Relaxed surfaces of CaLuCo2C2 (P-4m2)

Miller indices refer to the conventional cell with roughly a = 3.6 Å, c = 6.9 Å. A slab's termination, or an adsorbate's site, needn't be the most stable one. Unless it was free, the lattice is the bulk crystal's, which may come from another functional.

A (001) slab (16 C, 8 Ca, 16 Co and 8 Lu atoms, net moment 0.4 μB), relaxed in r2SCAN:
48
Lattice="5.1356 0 0 0 10.2712 0 0 0 29.0594" pbc="T T F"
Ca 4.945 0.253 7.821
Ca 2.716 7.486 7.805
C 3.841 8.988 9.418
C 1.216 1.232 9.512
C 1.351 6.464 9.504
Co 0.104 7.792 9.458
Co 2.449 10.173 9.46
C 3.855 3.858 9.561
Co 5.118 2.584 9.685
Co 2.594 5.128 9.685
Lu 2.565 2.493 10.997
Lu 0.011 5.208 11.01
Lu 2.587 7.75 11.124
Lu 5.111 10.226 11.12
Co 5.133 2.571 12.571
C 1.287 3.848 12.609
Co 2.576 5.129 12.567
Co 2.562 0.003 12.685
C 3.846 1.289 12.685
C 3.861 6.418 12.678
Co 0.001 7.704 12.669
C 1.278 8.986 12.732
Ca 2.548 2.577 14.496
Ca 0.021 5.141 14.496
Ca 2.589 7.698 14.563
Ca 5.116 10.262 14.564
C 3.846 3.853 16.327
C 1.278 1.278 16.374
Co 5.13 2.565 16.374
Co 2.569 5.135 16.39
C 1.293 6.421 16.381
Co 0.008 7.71 16.492
C 3.855 8.991 16.451
Co 2.565 10.268 16.488
Lu 2.543 2.613 17.939
Lu 0.02 5.089 17.936
Lu 2.579 7.631 18.05
Lu 5.133 0.075 18.063
Co 0.027 7.711 19.375
Co 2.55 10.255 19.374
C 3.784 1.336 19.547
C 1.288 8.981 19.498
Co 5.017 2.666 19.599
C 1.273 3.851 19.641
Co 2.672 5.047 19.601
C 3.919 6.375 19.555
Ca 2.377 2.315 21.239
Ca 0.148 5.353 21.255

A (001) slab (8 C, 4 Ca, 8 Co and 4 Lu atoms), relaxed in r2SCAN with the first 10 atoms held:
24
Lattice="5.1356 0 0 0 5.1356 0 0 0 27.2086" pbc="T T F"
C 1.284 1.284 10.828
C 3.852 3.852 10.828
Ca 0 0 12.679
Ca 2.568 2.568 12.679
C 3.852 1.284 14.53
C 1.284 3.852 14.53
Co 2.568 0 14.597
Co 0 2.568 14.597
Lu 0 0 16.134
Lu 2.568 2.568 16.134
C 3.852 1.284 7.718
C 1.284 3.852 7.718
Co 2.568 0 7.771
Co 0 2.568 7.771
Lu 0 0 9.182
Lu 2.568 2.568 9.182
Co 2.568 0 10.763
Co 0 2.568 10.763
Co 2.568 0 17.747
Co 0 2.568 17.747
C 1.284 1.284 17.759
C 3.852 3.852 17.759
Ca 0 0 19.436
Ca 2.568 2.568 19.436

A (101) slab (16 C, 8 Ca, 16 Co and 8 Lu atoms), relaxed in r2SCAN with the first 20 atoms held:
48
Lattice="7.2629 0 0 3.6314 7.8058 0 0 0 27.2059" pbc="T T F"
Ca 3.631 4.427 11.55
Ca 7.263 4.427 11.55
Co 1.816 1.885 12.265
C 3.631 1.944 12.296
Co 5.447 1.885 12.265
C 7.263 1.944 12.296
C 5.447 6.065 12.411
C 9.079 6.065 12.411
Lu 3.631 7.485 13.157
Lu 7.263 7.485 13.157
Co 5.447 5.28 14.049
Co 9.079 5.28 14.049
Ca 3.631 2.738 14.764
Ca 7.263 2.738 14.764
Co 1.816 0.195 15.479
Co 5.447 0.195 15.479
C 3.631 0.255 15.51
C 7.263 0.255 15.51
C 5.447 4.376 15.625
C 9.079 4.376 15.625
Co 1.816 1.217 7.947
Co 5.447 1.217 7.947
Ca 3.631 6.08 8.421
Ca 7.263 6.08 8.421
Co 1.816 3.501 8.946
Co 5.447 3.501 8.946
C 3.631 3.56 8.944
C 7.263 3.56 8.944
C 5.447 7.71 9.161
C 9.079 7.71 9.161
Lu 3.631 1.34 10.006
Lu 7.263 1.34 10.006
Co 5.447 6.934 10.822
Co 9.079 6.934 10.822
Lu 3.631 5.772 16.375
Lu 7.263 5.772 16.375
Co 1.816 3.574 17.243
Co 5.447 3.574 17.243
Ca 3.631 0.986 18.08
Ca 7.263 0.986 18.08
Co 5.447 6.197 18.684
Co 9.079 6.197 18.684
C 1.816 2.745 18.841
C 5.447 2.745 18.841
C 3.631 6.265 18.761
C 7.263 6.265 18.761
Lu 3.631 3.999 19.443
Lu 7.263 3.999 19.443

A (103) slab (24 C, 12 Ca, 24 Co and 12 Lu atoms, net moment 0.7 μB), relaxed in r2SCAN with the first 26 atoms held:
72
Lattice="7.2629 0 0 3.6314 12.9007 0 0 0 26.91" pbc="T T F"
Ca 3.631 3.701 11.51
Ca 7.263 3.701 11.51
Co 1.816 6.261 12.157
Co 5.447 6.261 12.157
Lu 3.631 8.618 12.483
Lu 7.263 8.618 12.483
Co 5.447 10.974 12.808
Co 9.079 10.974 12.808
C 3.631 11.01 12.865
C 7.263 11.01 12.865
C 1.816 4.692 13.073
C 5.447 4.692 13.073
Ca 3.631 0.634 13.455
Ca 7.263 0.634 13.455
Co 1.816 3.195 14.102
Co 5.447 3.195 14.102
Lu 3.631 5.551 14.428
Lu 7.263 5.551 14.428
C 3.631 7.944 14.81
Co 5.447 7.908 14.753
C 7.263 7.944 14.81
Co 9.079 7.908 14.753
C 1.816 1.626 15.018
C 5.447 1.626 15.018
Ca 3.631 10.468 15.4
Ca 7.263 10.468 15.4
Ca 3.638 10.177 7.678
Lu 7.262 1.943 8.593
Lu 3.63 1.99 8.587
Co 5.432 12.531 8.66
Co 9.088 12.524 8.656
C 7.263 4.288 8.947
Co 1.813 4.223 9.004
Co 5.45 4.231 9.003
C 3.631 4.285 8.952
C 5.398 10.821 9.204
C 9.125 10.817 9.194
Ca 7.264 6.825 9.567
Ca 3.63 6.717 9.655
Co 5.308 9.288 10.135
Co 9.217 9.287 10.131
Lu 7.264 11.555 10.537
Co 1.815 1.13 10.619
Co 5.451 1.118 10.612
Lu 3.629 11.673 10.638
C 3.633 1.132 10.772
C 7.263 1.198 10.809
C 5.444 7.747 11.089
C 9.082 7.746 11.093
Co 5.528 0.145 16.054
Co 1.747 0.213 16.151
Lu 3.632 2.502 16.332
Lu 7.271 2.531 16.448
Co 1.775 4.87 16.607
C 3.583 4.915 16.8
Co 5.428 4.857 16.759
C 7.253 4.903 16.754
C 5.494 11.513 17.026
C 9.026 11.509 17.037
Ca 3.6 7.446 17.314
Ca 7.249 7.349 17.398
Co 6.091 10.119 17.979
Co 8.462 10.104 18.011
Lu 3.629 12.207 18.327
Lu 7.285 12.52 18.322
C 5.382 8.758 18.444
Co 1.778 1.615 18.469
C 9.072 8.669 18.466
C 7.276 1.624 18.704
Co 5.447 1.811 18.669
C 3.572 1.896 18.694
Ca 2.856 4.168 19.084

A (113) slab (24 C, 12 Ca, 24 Co and 12 Lu atoms, net moment 2.5 μB), relaxed in r2SCAN with the first 26 atoms held:
72
Lattice="5.1356 0 0 0 20.6965 0 0 0 25.5274" pbc="T T F"
Lu 0 6.921 11.049
Lu 2.568 17.269 11.049
C 3.852 8.947 11.386
C 1.284 19.296 11.386
Co 0 3.983 11.62
Co 2.568 14.331 11.62
Ca 0 0.791 11.906
Ca 2.568 11.139 11.906
Co 2.568 7.947 12.193
Co 0 18.295 12.193
C 1.284 2.982 12.427
C 3.852 13.331 12.427
Lu 2.568 5.009 12.764
Lu 0 15.357 12.764
C 1.284 7.036 13.1
C 3.852 17.384 13.1
Co 2.568 2.071 13.334
Co 0 12.42 13.334
Ca 0 9.227 13.621
Ca 2.568 19.576 13.621
Co 0 6.035 13.908
Co 2.568 16.384 13.908
C 3.852 1.071 14.141
C 1.284 11.419 14.141
Lu 0 3.098 14.478
Lu 2.568 13.446 14.478
Lu 2.553 0.684 7.723
C 1.211 2.403 8.177
Ca 0.069 4.598 8.482
Co 0.209 8.114 8.539
Ca 2.472 15.148 8.526
Co 2.713 18.421 8.514
Co 5.062 1.431 8.826
C 1.336 6.801 8.943
C 3.906 17.15 8.949
Co 2.422 11.913 9.17
Lu 2.601 8.826 9.407
Lu 0.018 19.205 9.355
C 1.187 10.747 9.528
C 3.79 0.466 9.649
Co 2.568 5.949 9.94
Co 0.012 16.289 9.904
Ca 2.57 2.725 10.245
Co 5.03 9.752 10.246
Ca 0.018 13.01 10.227
C 2.66 13.24 10.158
Co 2.492 20.091 10.295
C 3.861 4.896 10.674
C 1.251 15.322 10.758
C 3.819 5.044 14.769
C 1.293 15.47 14.853
Co 5.06 0.276 15.232
Ca 2.586 7.356 15.301
Co 2.462 10.614 15.281
Ca 0.003 17.641 15.282
C 0.092 7.127 15.37
Co 2.58 4.077 15.623
Co 0 14.417 15.587
C 1.222 19.9 15.878
C 3.754 9.619 16
Lu 0.034 11.54 16.121
Lu 2.585 1.162 16.173
Co 4.99 8.453 16.357
C 1.338 3.217 16.578
C 3.904 13.565 16.584
Co 2.494 18.936 16.702
Co 0.145 1.945 17.013
Ca 5.039 5.219 17.002
Co 2.777 12.252 16.988
Ca 2.637 15.768 17.046
C 3.779 17.963 17.35
Lu 5.12 19.682 17.804
